Relaxed surfaces of Ba3PtNi2O9 (P63/mmc)

Miller indices refer to the conventional cell with roughly a = 5.7 Å, c = 15.1 Å. A slab's termination, or an adsorbate's site, needn't be the most stable one. Unless it was free, the lattice is the bulk crystal's, which may come from another functional.

A (10-10) slab (18 Ba, 12 Ni, 54 O and 6 Pt atoms), relaxed in r2SCAN+U:
90
Lattice="5.6627 0 0 0 15.0369 0 0 0 28.8775" pbc="T T F"
O 2.831 8.882 8.023
O 2.831 13.674 8.023
Ba 0 3.759 8.131
O 2.831 3.759 8.144
Ba 0 8.948 8.107
Ba 0 13.607 8.107
O 1.537 1.396 8.832
O 4.126 1.396 8.832
O 1.537 6.122 8.832
O 4.126 6.122 8.832
O 1.556 11.278 8.763
O 4.107 11.278 8.763
Pt 2.831 0.011 9.496
Ni 2.831 2.564 9.544
Ni 2.831 4.955 9.544
Pt 2.831 7.508 9.496
Ni 2.831 10.092 9.454
Ni 2.831 12.463 9.454
O 1.551 8.916 10.216
O 4.111 8.916 10.216
O 1.551 13.639 10.216
O 4.111 13.639 10.216
O 1.57 3.759 10.282
O 4.093 3.759 10.282
O 2.831 11.278 10.913
O 2.831 1.348 11.021
O 2.831 6.171 11.021
Ba 0 1.403 11.218
Ba 0 6.115 11.218
Ba 0 11.278 11.18
Ba 2.831 3.759 12.816
Ba 2.831 8.929 12.76
Ba 2.831 13.627 12.76
O 0 8.88 12.943
O 0 13.676 12.943
O 0 3.759 13.04
O 1.273 1.398 13.739
O 4.39 1.398 13.739
O 1.273 6.12 13.739
O 4.39 6.12 13.739
O 1.252 11.278 13.677
O 4.411 11.278 13.677
Pt 0 0 14.439
Pt 0 7.518 14.439
Ni 0 10.087 14.4
Ni 0 12.468 14.4
Ni 0 2.569 14.477
Ni 0 4.95 14.477
O 1.273 8.917 15.138
O 4.39 8.917 15.138
O 1.273 13.639 15.138
O 4.39 13.639 15.138
O 1.252 3.759 15.201
O 4.411 3.759 15.201
O 0 11.278 15.837
O 0 1.361 15.935
O 0 6.157 15.935
Ba 2.831 1.41 16.117
Ba 2.831 6.108 16.117
Ba 2.831 11.278 16.061
Ba 0 3.759 17.697
Ba 0 8.922 17.66
Ba 0 13.634 17.66
O 2.831 8.866 17.857
O 2.831 13.689 17.857
O 2.831 3.759 17.965
O 1.57 11.278 18.595
O 4.093 11.278 18.595
O 1.551 1.398 18.661
O 4.111 1.398 18.661
O 1.551 6.121 18.661
O 4.111 6.121 18.661
Ni 2.831 10.082 19.333
Ni 2.831 12.473 19.333
Ni 2.831 2.574 19.423
Ni 2.831 4.945 19.423
Pt 2.831 7.529 19.382
Pt 2.831 15.026 19.382
O 1.537 8.915 20.046
O 4.126 8.915 20.046
O 1.537 13.641 20.046
O 4.126 13.641 20.046
O 1.556 3.759 20.115
O 4.107 3.759 20.115
Ba 0 11.278 20.747
O 2.831 11.278 20.734
Ba 0 1.43 20.77
Ba 0 6.089 20.77
O 2.831 1.363 20.854
O 2.831 6.155 20.854

A (10-12) slab (18 Ba, 12 Ni, 54 O and 6 Pt atoms), relaxed in r2SCAN+U with the first 34 atoms held:
90
Lattice="5.6627 0 0 0 17.9529 0 0 0 27.9874" pbc="T T F"
Ba 2.831 6.937 11.847
O 2.831 10.276 11.872
O 0 6.876 12.008
Ba 0 10.215 12.033
O 1.581 12.67 12.545
O 4.082 12.67 12.545
Ni 0 5.084 12.59
Ni 2.831 14.061 12.59
O 1.561 15.452 12.622
O 4.102 15.452 12.622
O 0 3.299 13.149
Ba 2.831 3.194 13.309
Ba 0 0.345 13.402
O 2.831 0.223 13.523
O 1.27 5.674 13.85
O 4.392 5.674 13.85
Pt 0 7.236 13.994
Pt 2.831 16.213 13.994
O 1.27 8.798 14.137
O 4.392 8.798 14.137
O 2.831 14.25 14.465
Ba 0 14.127 14.585
Ba 2.831 11.278 14.678
O 0 11.173 14.838
Ni 2.831 0.411 15.397
O 1.581 1.803 15.443
O 4.082 1.803 15.443
Ni 0 9.388 15.397
O 1.561 16.974 15.366
O 4.102 16.974 15.366
Ba 0 4.257 15.954
O 0 7.596 15.98
O 2.831 4.197 16.115
Ba 2.831 7.536 16.141
O 2.831 9.363 7.91
Ba 2.831 13.451 8.196
Ni 2.831 7.666 8.523
O 1.261 0.108 8.575
O 4.402 0.108 8.575
O 1.263 15.281 8.615
O 4.399 15.281 8.615
Ni 0 16.558 8.613
O 2.831 5.918 8.674
Ba 2.831 2.477 9.193
O 0 2.891 9.39
Ba 0 5.915 9.379
O 1.59 8.188 9.679
O 4.073 8.188 9.679
Pt 2.831 9.884 9.837
Pt 0 0.905 9.882
O 1.6 11.46 10.009
O 4.063 11.46 10.009
Ba 2.831 16.71 10.286
O 0 16.916 10.38
O 2.831 13.832 10.743
Ba 0 14.1 10.739
O 1.282 1.738 11.261
O 4.38 1.738 11.261
Ni 0 3.1 11.269
O 1.244 4.514 11.328
O 4.419 4.514 11.328
Ni 2.831 12.047 11.283
Ni 2.831 2.426 16.704
O 1.244 9.959 16.66
O 4.419 9.959 16.66
Ni 0 11.372 16.719
O 1.282 12.734 16.727
O 4.38 12.734 16.727
Ba 0 0.372 17.248
O 2.831 0.641 17.245
O 0 15.509 17.607
Ba 2.831 15.716 17.702
O 1.6 3.013 17.979
O 4.063 3.013 17.979
Pt 0 13.567 18.106
Pt 2.831 4.588 18.151
O 1.59 6.284 18.308
O 4.073 6.284 18.308
Ba 0 8.558 18.608
O 0 11.582 18.597
Ba 2.831 11.995 18.794
O 2.831 8.554 19.314
O 1.261 14.364 19.413
O 4.402 14.364 19.413
Ni 0 15.867 19.375
O 1.263 17.145 19.372
O 4.399 17.145 19.372
Ni 2.831 6.807 19.464
Ba 2.831 1.021 19.792
O 2.831 5.11 20.078

A (0001) slab (6 Ba, 4 Ni, 18 O and 2 Pt atoms), relaxed in r2SCAN+U with the first 10 atoms held:
30
Lattice="5.6627 0 0 -2.8314 4.904 0 0 0 29.6918" pbc="T T F"
Pt 0 0 12.849
O 0 1.467 14.236
O -1.561 4.171 14.236
O 1.561 4.171 14.236
Ba 2.831 1.635 14.273
Ni 0 0 15.418
O 1.25 0.722 16.609
O 4.413 0.722 16.609
Ba 0 3.269 16.609
O 2.831 3.46 16.609
Ni 0 0 7.981
O 0 1.475 9.046
O -1.554 4.167 9.046
O 1.554 4.167 9.046
Ba 2.831 1.635 9.433
Ni 0 0 10.258
O 1.28 0.739 11.474
O 4.382 0.739 11.474
O 2.831 3.426 11.474
Ba 0 3.269 11.654
Ni 0 0 17.81
O 0 1.482 18.974
O -1.548 4.163 18.974
O 1.548 4.163 18.974
Ba 2.831 1.635 19.076
Pt 0 0 20.386
O 1.4 0.808 21.36
O 4.263 0.808 21.36
O 2.831 3.287 21.36
Ba 0 3.269 21.458

A (10-13) slab (18 Ba, 12 Ni, 54 O and 6 Pt atoms), relaxed in r2SCAN+U with the first 33 atoms held:
90
Lattice="5.6627 0 0 2.8314 21.037 0 0 0 26.1965" pbc="T T F"
Ba 2.831 10.874 11.286
O 5.663 10.783 11.432
Ba 5.663 18.008 11.405
Ba 5.663 4.105 11.525
O 2.831 17.874 11.542
O 2.831 3.962 11.619
Pt 2.831 1.944 11.697
Ni 5.663 8.912 11.653
Ni 2.831 16.014 11.741
O 5.663 20.964 11.776
O 5.663 7.052 11.853
Ba 2.831 20.82 11.87
Ba 2.831 6.918 11.99
O 2.831 14.143 11.963
Ba 5.663 14.052 12.109
O 1.27 9.244 13.005
O 4.392 9.244 13.005
O 4.082 16.36 13.09
O 7.244 16.36 13.09
O 1.561 2.423 13.192
O 4.102 2.423 13.192
Ni 2.831 17.716 13.406
Ni 2.831 3.781 13.494
Pt 5.663 10.748 13.45
O 4.102 19.074 13.709
O 7.224 19.074 13.709
O 1.581 5.136 13.811
O 4.082 5.136 13.811
O 4.392 12.252 13.896
O 6.933 12.252 13.896
Ba 5.663 7.444 14.791
O 2.831 7.353 14.937
Ba 2.831 14.578 14.911
O 5.663 3.402 7.844
O 2.831 14.068 7.915
O 2.831 0.351 7.974
Pt 5.663 5.3 8.017
O 5.663 7.358 8.074
O 2.831 10.47 8.133
Ba 5.663 0.76 8.181
Ni 2.831 12.275 8.168
Ni 5.663 19.481 8.21
Ba 2.831 7.823 8.276
O 5.663 17.779 8.282
Ba 2.831 17.248 8.716
Ba 2.831 3.63 8.848
Ba 5.663 10.611 8.77
O 4.102 12.577 9.47
O 7.223 12.577 9.47
O 4.336 19.903 9.501
O 6.99 19.903 9.501
O 1.325 5.868 9.658
O 4.337 5.868 9.658
Ni 2.831 0.156 9.838
Ni 5.663 7.185 9.939
Pt 2.831 14.134 9.926
O 1.547 1.566 10.189
O 4.116 1.566 10.189
O 1.245 8.571 10.275
O 4.418 8.571 10.275
O 4.081 15.651 10.388
O 7.245 15.651 10.388
O 5.663 0.585 15.098
Ba 2.831 0.693 15.218
Ni 2.831 5.477 15.181
O 5.663 14.518 15.16
Pt 2.831 19.6 15.207
O 2.831 3.639 15.328
Ni 5.663 12.587 15.258
O 2.831 17.58 15.277
Ba 5.663 3.424 15.353
O 5.663 10.75 15.434
Ba 5.663 17.869 15.783
Ba 2.831 10.804 16.054
O 1.591 5.79 16.516
O 4.071 5.79 16.516
O 4.418 12.989 16.575
O 6.907 12.989 16.575
O 4.084 20.145 16.651
O 7.242 20.145 16.651
Ni 5.663 0.566 16.897
Pt 2.831 7.437 16.88
Ni 5.663 14.273 16.942
O 1.266 1.821 17.146
O 4.397 1.821 17.146
O 1.446 8.63 17.069
O 4.217 8.63 17.069
O 4.947 15.853 17.529
O 6.379 15.853 17.529
Ba 2.831 3.467 17.93

A (11-23) slab (30 Ba, 20 Ni, 90 O and 10 Pt atoms), relaxed in r2SCAN+U with the first 49 atoms held:
150
Lattice="9.8081 0 0 4.904 17.2702 0 0 0 28.1311" pbc="T T F"
O 4.171 4.201 11.856
Ni 9.808 8.071 12.249
Pt 4.904 2.369 12.28
Ni 4.904 13.937 12.311
O 5.637 0.536 12.704
O 10.53 6.419 12.752
Ba 6.539 9.068 12.812
O 11.275 9.1 12.83
O 5.637 12.283 12.835
O 6.348 14.973 12.896
Ba 11.443 14.973 12.896
O 0.733 0.393 12.957
Ba 1.635 3.608 12.98
O 6.371 3.576 12.962
O 5.626 6.257 13.04
O 10.542 12.14 13.089
Ni 4.904 4.605 13.543
Pt 9.808 10.307 13.513
Ni 4.904 16.009 13.482
O 9.075 8.475 13.937
O 4.182 14.358 13.985
Ba 8.173 17.006 14.045
O 4.171 2.951 14.068
O 3.46 5.642 14.129
Ba 8.173 5.642 14.129
O 13.245 17.039 14.063
O 4.171 8.332 14.19
O 8.341 11.515 14.195
Ba 13.077 11.547 14.213
O 9.075 2.808 14.321
O 9.086 14.195 14.273
Pt 9.808 0.976 14.745
Ni 4.904 6.678 14.714
Ni 9.808 12.544 14.776
O 5.626 5.027 15.217
O 5.637 16.414 15.169
O 6.371 7.707 15.296
Ba 11.443 7.675 15.277
O 10.542 10.89 15.301
O 1.467 2.183 15.427
Ba 6.539 2.216 15.445
Ba 6.539 13.581 15.361
O 11.252 13.581 15.361
O 10.542 16.271 15.422
O 10.53 4.864 15.506
O 5.637 10.747 15.554
Ni 9.808 14.617 15.947
Ni 9.808 3.213 16.009
Pt 4.904 8.915 15.978
O 10.691 12.581 6.876
O 10.63 3.113 8.14
O 5.514 8.909 8.214
O 10.827 14.996 8.177
Ba 6.76 0.536 8.262
O 1.738 0.666 8.294
O 6.532 6.553 8.334
Ba 1.812 6.38 8.4
Pt 10.053 13.046 8.427
Ni 10 1.387 8.666
Ni 4.975 7.242 8.75
O 4.115 5.629 9.011
O 14.02 17.07 9
O 8.335 2.453 9.107
Ba 7.894 8.658 9.218
O 9.324 11.448 9.153
O 8.636 14.204 9.184
Ba 3.137 2.642 9.297
O 3.339 8.328 9.255
O 4.06 11.102 9.325
O 9.256 16.973 9.319
O 9.12 5.566 9.388
Ba 13.212 14.45 9.414
Pt 9.753 3.714 9.819
Ni 4.77 9.436 9.783
Ni 9.971 15.321 9.782
O 0.687 1.904 10.326
Ba 6.552 4.937 10.313
O 10.662 13.63 10.267
Ba 6.677 16.325 10.304
O 5.535 7.803 10.366
O 6.291 10.438 10.402
Ba 11.518 10.427 10.419
O 5.655 1.825 10.475
O 1.443 4.907 10.539
O 10.516 7.649 10.55
O 11.356 16.4 10.469
O 5.641 13.545 10.629
Ni 4.952 0.123 11.002
Pt 4.869 11.692 11.04
Ni 9.78 5.986 11.076
Ba 8.15 12.639 11.454
O 9.163 15.731 11.454
O 3.454 1.137 11.567
Ba 8.2 1.143 11.623
O 9.01 4.366 11.62
O 8.362 7.056 11.647
O 4.105 9.908 11.557
Ba 3.278 7.062 11.726
O 9.062 9.735 11.727
O 13.229 12.941 11.725
O 14.002 15.599 11.813
O 4.171 7.078 16.432
Ba 13.001 15.53 16.418
Ba 3.293 4.144 16.475
O 9.089 12.96 16.459
O 9.078 1.542 16.552
O 8.381 4.241 16.642
O 8.346 15.661 16.574
O 9.095 6.923 16.695
O 3.454 10.122 16.7
O 4.217 12.82 16.733
O 4.183 1.453 16.769
Ba 8.128 10.256 16.845
Ni 9.827 5.282 17.204
Pt 9.823 16.883 17.25
Ni 4.932 11.173 17.277
Ba 6.597 6.231 17.633
O 10.515 15.013 17.641
Ba 1.787 0.61 17.689
O 10.537 3.611 17.711
O 11.345 6.301 17.745
Ba 11.555 12.111 17.717
O 5.634 9.464 17.762
O 6.373 12.246 17.818
O 6.354 0.874 17.889
O 5.696 3.63 17.929
O 5.631 15.026 17.878
O 10.692 9.383 18.019
Ni 4.922 13.3 18.429
Ni 4.887 1.928 18.498
Pt 9.888 7.553 18.477
Ba 8.074 2.4 18.916
O 9.154 5.708 18.903
Ba 3.378 8.358 18.862
O 4.204 11.667 18.889
Ba 8.165 13.815 18.902
O 13.331 14.359 18.933
O 4.152 0.276 18.965
O 3.425 3.015 19.043
O 8.492 8.772 19.159
O 9.449 11.476 19.299
O 4.22 5.763 19.42
Pt 4.815 15.759 19.515
Ni 4.896 4.102 19.563
Ni 9.916 9.842 19.65
O 9.741 0.302 19.766
Ba 1.791 4.895 19.884
O 5.602 13.967 20.015
O 5.644 2.547 20.075
O 10.747 8.207 20.188

A (10-11) slab (18 Ba, 12 Ni, 54 O and 6 Pt atoms), relaxed in r2SCAN+U with the first 32 atoms held:
90
Lattice="5.6627 0 0 2.8314 15.8164 0 0 0 29.3791" pbc="T T F"
Ni 2.831 10.333 12.154
Ba 2.831 1.04 12.562
O 5.663 0.98 12.744
O 4.102 14.321 12.684
O 7.224 14.321 12.684
Pt 2.831 12.775 12.951
O 2.831 8.754 13.158
O 4.102 11.229 13.218
O 7.224 11.229 13.218
Ba 5.663 8.694 13.339
Ni 2.831 15.218 13.747
O 1.27 3.016 14.155
O 4.392 3.016 14.155
Ba 2.831 5.967 14.169
O 5.663 5.88 14.318
Ni 5.663 1.664 14.486
O 1.25 0.309 14.803
O 4.413 0.309 14.803
O 2.831 13.639 14.775
Ba 5.663 13.622 14.947
Pt 5.663 4.107 15.282
Ba 2.831 10.408 15.618
O 4.413 7.905 15.761
O 6.913 7.905 15.761
O 5.663 10.391 15.789
Ni 5.663 6.549 16.079
O 5.663 2.334 16.247
Ba 2.831 2.246 16.395
O 1.27 5.198 16.409
O 4.392 5.198 16.409
Ni 5.663 8.812 16.817
Ba 2.831 15.336 17.225
Ba 5.663 2.329 8.072
O 2.832 2.372 8.122
O 4.409 15.716 8.102
O 6.917 15.716 8.102
Pt 5.663 14.137 8.357
O 7.028 12.881 8.547
O 4.297 12.882 8.551
Ba 2.832 10.668 8.716
O 5.664 10.205 8.772
Ni 2.832 0.831 9.101
O 1.558 4.47 9.468
O 4.105 4.47 9.468
O 2.831 7.445 9.61
Ba 5.663 7.779 9.585
Ni 2.831 3.139 9.802
O 5.662 15.005 10.099
O 1.573 1.77 10.154
O 4.09 1.77 10.154
Ba 2.832 14.855 10.183
Pt 2.831 5.617 10.526
Ba 5.663 11.801 10.883
O 4.068 9.438 11.098
O 7.258 9.438 11.099
O 2.831 11.921 11.121
Ni 2.831 8.067 11.382
O 2.831 3.885 11.559
Ba 5.663 3.806 11.691
O 1.56 6.72 11.681
O 4.103 6.72 11.681
O 4.405 12.801 17.439
O 6.951 12.794 17.436
O 5.673 15.252 17.488
Pt 5.674 11.254 17.647
Ba 2.817 7.053 17.819
O 5.657 7.239 17.828
O 4.389 9.701 17.882
O 6.938 9.69 17.894
Ni 5.68 13.704 18.524
O 1.561 1.527 18.827
O 4.103 1.544 18.828
O 2.801 4.577 19.019
Ba 5.641 4.704 19.054
Ni 2.839 0.189 19.213
O 5.686 12.039 19.5
O 4.412 14.644 19.533
O 6.943 14.656 19.532
Ba 2.871 12.066 19.575
Pt 2.822 2.715 19.938
Ba 5.568 8.878 20.143
O 1.554 6.575 20.549
O 3.961 6.639 20.454
Ni 2.788 5.211 20.721
Ba 5.665 0.871 20.843
Ni 2.749 7.905 20.832
O 2.836 0.976 20.911
O 3.138 9.594 20.9
O 1.574 3.837 21.025
O 4.046 3.874 21.02

A (20-23) slab (30 Ba, 20 Ni, 90 O and 10 Pt atoms), relaxed in r2SCAN+U with the first 60 atoms held:
150
Lattice="5.6627 0 0 2.8314 33.4796 0 0 0 26.8129" pbc="T T F"
Ni 2.831 9.045 11.343
Pt 5.663 20.261 11.371
Ni 2.831 31.477 11.398
O 2.831 7.341 12.117
O 5.663 18.371 12.079
Ba 2.831 18.264 12.213
O 2.831 29.771 12.197
O 1.27 1.52 12.305
O 4.392 1.52 12.305
Ba 5.663 7.257 12.289
Ni 5.663 0.136 12.444
O 1.561 12.92 12.423
O 4.102 12.92 12.423
O 4.413 23.955 12.374
O 6.913 23.955 12.374
Ba 5.663 29.73 12.364
O 1.561 9.784 12.521
O 4.102 9.784 12.521
Pt 2.831 11.352 12.472
Ni 5.663 22.569 12.5
O 4.392 21.184 12.639
O 6.933 21.184 12.639
Ba 2.831 26.454 12.581
O 4.082 32.229 12.57
O 7.244 32.229 12.57
Ba 2.831 4.441 12.731
Ba 5.663 15.447 12.656
O 5.663 26.413 12.748
O 2.831 15.363 12.827
O 5.663 4.334 12.865
Ni 5.663 24.707 13.546
Pt 5.663 2.444 13.573
Ni 2.831 13.66 13.601
O 5.663 0.553 14.282
O 5.663 23.003 14.319
Ba 2.831 0.446 14.416
O 2.831 11.953 14.399
O 1.561 17.182 14.508
O 4.102 17.182 14.508
Ba 2.831 22.919 14.491
O 1.25 6.138 14.577
O 4.413 6.138 14.577
Ba 5.663 11.913 14.566
Ni 2.831 15.798 14.647
O 4.392 28.583 14.625
O 6.933 28.583 14.625
Ni 5.663 4.751 14.702
O 4.392 25.447 14.724
O 6.933 25.447 14.724
Pt 5.663 27.015 14.675
O 1.27 3.367 14.842
O 4.392 3.367 14.842
Ba 2.831 8.637 14.783
O 1.581 14.412 14.772
O 4.082 14.412 14.772
Ba 5.663 20.103 14.933
Ba 2.831 31.11 14.858
O 5.663 8.596 14.95
O 5.663 31.026 15.03
O 2.831 19.996 15.068
O 4.491 12.722 6.759
O 3.332 3.508 7.487
Ni 3.079 1.729 7.989
Pt 5.487 13.458 7.971
O 2.113 23.029 8.049
O 3.549 23.029 8.049
O 4.086 26.072 8.034
O 7.239 26.073 8.033
O 2.388 0.106 8.097
O 6.743 14.977 8.092
O 4.236 15.147 8.073
Ni 2.831 24.715 8.072
O 4.805 1.321 8.224
Ba 5.662 28.156 8.212
Ba 2.879 32.514 8.161
O 2.832 28.566 8.331
O 2.887 6.427 8.414
Ba 2.797 17.548 8.389
O 1.167 12.246 8.453
O 5.606 17.483 8.456
Ba 5.659 6.863 8.568
Pt 2.819 4.482 9.001
Ni 2.831 26.847 9.147
Ni 5.534 15.802 9.194
O 2.609 2.588 9.679
O 5.509 14.045 9.931
O 2.831 25.127 9.95
Ba 2.693 13.982 10.037
O 4.358 19.346 10.135
O 6.953 19.319 10.125
Ba 5.662 24.927 10.073
Ba 5.605 2.789 10.164
Ni 2.821 6.869 10.249
O 4.1 8.238 10.188
O 1.576 8.252 10.169
Ni 5.638 17.959 10.233
Pt 2.832 29.196 10.233
O 4.095 30.786 10.193
O 7.235 30.791 10.185
O 1.551 5.467 10.327
O 4.107 27.632 10.327
O 7.217 27.633 10.325
O 4.015 5.402 10.384
O 6.865 16.53 10.354
O 4.339 16.611 10.392
Ba 2.832 21.915 10.426
Ba 5.715 10.931 10.482
O 2.849 10.765 10.568
O 2.84 33.207 10.641
Ba 5.676 33.366 10.644
O 5.663 22.174 10.681
Ni 5.655 6.912 15.77
Pt 2.826 18.133 15.818
Ni 5.651 29.361 15.865
O 5.654 5.158 16.504
O 2.828 16.193 16.493
Ba 5.657 16.227 16.471
Ba 2.793 27.168 16.5
O 7.191 32.786 16.494
O 4.352 21.706 16.65
O 5.647 27.581 16.609
O 4.432 10.952 16.724
O 4.483 33.016 16.686
Ba 2.812 5.371 16.781
O 1.269 10.883 16.793
O 7.298 21.909 16.775
Ba 5.588 24.114 16.781
Ni 5.752 31.631 16.843
Ba 5.448 2.037 16.858
O 1.239 7.67 16.901
O 4.4 7.674 16.883
Pt 5.665 9.253 16.902
Ba 2.873 13.028 16.936
Ni 2.92 20.536 16.931
O 4.426 30.219 16.996
O 6.904 30.155 17.001
O 4.117 19.038 17.062
O 7.224 19.085 17.057
O 5.627 13.505 17.509
O 2.677 24.528 17.458
O 2.932 2.568 17.912
Ni 5.703 11.631 17.916
Pt 2.559 0.736 17.98
Ni 2.592 22.832 18.014
Ba 2.853 31.686 18.428
Ba 5.709 20.501 18.541
O 5.672 32.299 18.603
O 5.591 10.06 18.712
O 4.905 13.133 18.722
O 2.853 21.136 18.717

A (20-23) slab (30 Ba, 20 Ni, 90 O and 10 Pt atoms), relaxed in r2SCAN+U with the first 60 atoms held:
150
Lattice="5.6627 0 0 2.8314 33.4796 0 0 0 26.7379" pbc="T T F"
Ni 2.831 9.045 11.36
Pt 5.663 20.261 11.387
Ni 2.831 31.477 11.415
O 2.831 7.341 12.133
O 5.663 18.371 12.096
Ba 2.831 18.264 12.23
O 2.831 29.771 12.213
O 1.27 1.52 12.322
O 4.392 1.52 12.322
Ba 5.663 7.257 12.305
O 1.561 12.92 12.439
O 4.102 12.92 12.439
O 4.413 23.955 12.391
O 6.913 23.955 12.391
Ba 5.663 29.73 12.38
Ni 5.663 0.136 12.461
O 1.561 9.784 12.538
O 4.102 9.784 12.538
Pt 2.831 11.352 12.489
Ni 5.663 22.569 12.516
Ba 2.831 26.454 12.597
O 4.082 32.229 12.586
O 7.244 32.229 12.586
Ba 2.831 4.441 12.747
Ba 5.663 15.447 12.672
O 4.392 21.184 12.656
O 6.933 21.184 12.656
O 2.831 15.363 12.844
O 5.663 26.413 12.764
O 5.663 4.334 12.882
Pt 5.663 2.444 13.59
Ni 2.831 13.66 13.618
Ni 5.663 24.707 13.562
O 5.663 0.553 14.298
O 5.663 23.003 14.336
Ba 2.831 0.446 14.433
O 2.831 11.953 14.416
O 1.561 17.182 14.524
O 4.102 17.182 14.524
Ba 2.831 22.919 14.508
O 1.25 6.138 14.594
O 4.413 6.138 14.594
Ba 5.663 11.913 14.583
O 4.392 28.583 14.642
O 6.933 28.583 14.642
Ni 5.663 4.751 14.719
Ni 2.831 15.798 14.664
O 4.392 25.447 14.741
O 6.933 25.447 14.741
Pt 5.663 27.015 14.691
Ba 2.831 8.637 14.8
O 1.581 14.412 14.789
O 4.082 14.412 14.789
O 1.27 3.367 14.858
O 4.392 3.367 14.858
Ba 5.663 20.103 14.95
Ba 2.831 31.11 14.875
O 5.663 8.596 14.967
O 5.663 31.026 15.047
O 2.831 19.996 15.084
O 1.568 3.579 8.007
O 4.095 3.579 8.007
O 4.401 14.967 8.111
O 6.925 14.967 8.111
O 2.113 23.033 8.071
O 3.55 23.033 8.071
Ni 2.831 24.716 8.098
O 4.086 26.072 8.05
O 7.24 26.072 8.05
Ni 2.831 2.103 8.219
Ba 2.831 10.06 8.168
Pt 5.663 13.352 8.199
Ba 5.663 28.139 8.243
Ba 2.831 32.493 8.185
Ba 5.663 5.833 8.334
O 1.311 11.933 8.345
O 4.352 11.933 8.345
Ba 2.831 17.286 8.348
O 2.831 28.573 8.343
O 1.57 0.834 8.359
O 4.093 0.834 8.359
O 2.831 6.41 8.455
O 5.663 17.429 8.46
Pt 2.831 4.534 9.215
Ni 5.663 15.763 9.215
Ni 2.831 26.852 9.164
Ba 5.663 2.444 9.882
O 2.831 2.65 9.94
Ba 2.831 13.792 9.955
O 5.663 14.001 10.024
O 2.831 25.139 9.962
O 4.37 19.335 10.146
O 6.956 19.335 10.146
Ba 5.663 24.856 10.073
O 1.599 8.329 10.154
O 4.064 8.329 10.154
Ni 5.663 17.946 10.241
Pt 2.831 29.201 10.246
O 4.097 30.79 10.198
O 7.229 30.79 10.198
Ni 2.831 6.919 10.272
O 4.105 27.637 10.344
O 7.22 27.637 10.344
O 4.408 16.559 10.39
O 6.917 16.559 10.39
Ba 2.831 21.756 10.379
O 1.551 5.539 10.461
O 4.112 5.539 10.461
O 2.831 10.768 10.589
Ba 5.663 11.076 10.637
Ba 5.663 33.381 10.61
O 5.663 22.174 10.696
O 2.831 33.185 10.667
Ni 5.663 6.916 15.784
Pt 2.831 18.133 15.826
Ni 5.663 29.348 15.873
O 5.663 5.148 16.54
Ba 5.663 16.143 16.532
O 2.831 16.188 16.51
Ba 2.831 27.122 16.488
O 5.663 27.582 16.627
O 4.354 32.924 16.67
O 6.971 32.924 16.67
Ba 2.831 5.429 16.765
O 1.261 10.937 16.829
O 4.402 10.937 16.829
O 4.076 21.993 16.763
O 7.249 21.993 16.763
Ba 5.663 24.115 16.842
Ba 5.663 2.265 16.901
O 1.251 7.685 16.906
O 4.412 7.685 16.906
Pt 5.663 9.263 16.919
Ba 2.831 13.155 16.902
Ni 2.831 20.472 16.95
Ni 5.663 31.586 16.875
O 4.073 19.099 17.029
O 7.252 19.099 17.029
O 4.42 30.177 17.012
O 6.906 30.177 17.012
O 5.663 13.381 17.432
O 2.831 24.479 17.442
O 2.831 2.521 17.834
Ni 2.831 22.71 17.838
Pt 2.831 0.65 17.927
Ni 5.663 11.648 17.903
Ba 2.831 31.67 18.477
O 2.831 21.155 18.646
O 5.663 32.213 18.64
O 5.663 10.076 18.734
